Monoclinic Cs6Au2IBr3 from first principles

Cs6Au2IBr3 was derived from Cs3AuI2 (Immm; itself a constructed crystal) by replacing 75% of the I by Br in an ordered pattern.

How was it computed?
Structure relaxed by HSE06 in our DFT code. Relaxed separately: r2SCAN (our DFT code) and the machine-learned potential PET-OMat-S.

Computing times, on virtual CPUs of a shared Intel Xeon server
Method | k-points | One run
HSE06 (our DFT code) | 2×2×2 | 1.8 min on 2 CPUs
r2SCAN (our DFT code) | 3×3×3 | 3.6 min on 2 CPUs
MN15 (VASP) | 2×2×2 | not given
PET-OMat-S | n/a | under 1 s on 1 CPU
One run is the wall time to compute the 12-atom cell from scratch, at fixed geometry with those k-points, plus any analysis of its bands, orbitals and charges, which differs between methods. Semilocal runs correct the energies, forces and stresses of HSE06 (our DFT code) for a coarse k-mesh, and a single run's time leaves them out.

Spin-orbit coupling is left out of the properties listed below, though the crystal holds I. The formation energy's elemental references include the Br2 molecule and the I2 molecule. The HSE06 k-mesh is coarse, which can put its gap about 0.05 eV off.

Where are the atoms?
The crystal is monoclinic (C2). Its primitive cell in extended XYZ format, in Å:
12
Lattice="-2.6402 -3.734 -7.9307 2.6402 3.734 -7.9307 5.2743 -7.4637 0" pbc="T T T"
Br 5.276 -3.731 -5.293
Br 5.276 -3.731 -10.604
Br -0.002 -3.733 -10.564
I -0.002 -3.733 -5.299
Cs 7.85 -3.746 -8.016
Cs 2.701 -3.716 -8.016
Cs 2.705 -3.714 -2.606
Cs 5.207 -7.481 -10.536
Cs 5.288 -7.357 -5.236
Cs 2.624 -3.839 -13.167
Au 2.636 -7.465 -7.896
Au 2.639 0.001 -7.935

What is known of its stability?
At 0 K, HSE06 finds no imaginary vibration at the zone centre.

What does the calculation predict?
Property | Method and value
Band gap (eV) | HSE06 gives 3.76, r2SCAN gives 3.60
Formation energy (eV/atom) | HSE06 gives −1.358, r2SCAN gives −1.472, PET-OMat-S gives −1.347
Volume per atom (Å³) | HSE06 gives 52.08, r2SCAN gives 50.40, PET-OMat-S gives 52.56
Bulk modulus (GPa) | PET-OMat-S gives 9
Harmonic-mean electron mass (m_e) | r2SCAN gives 0.663
Shear modulus (GPa) | PET-OMat-S gives 5

In HSE06 the gap is indirect.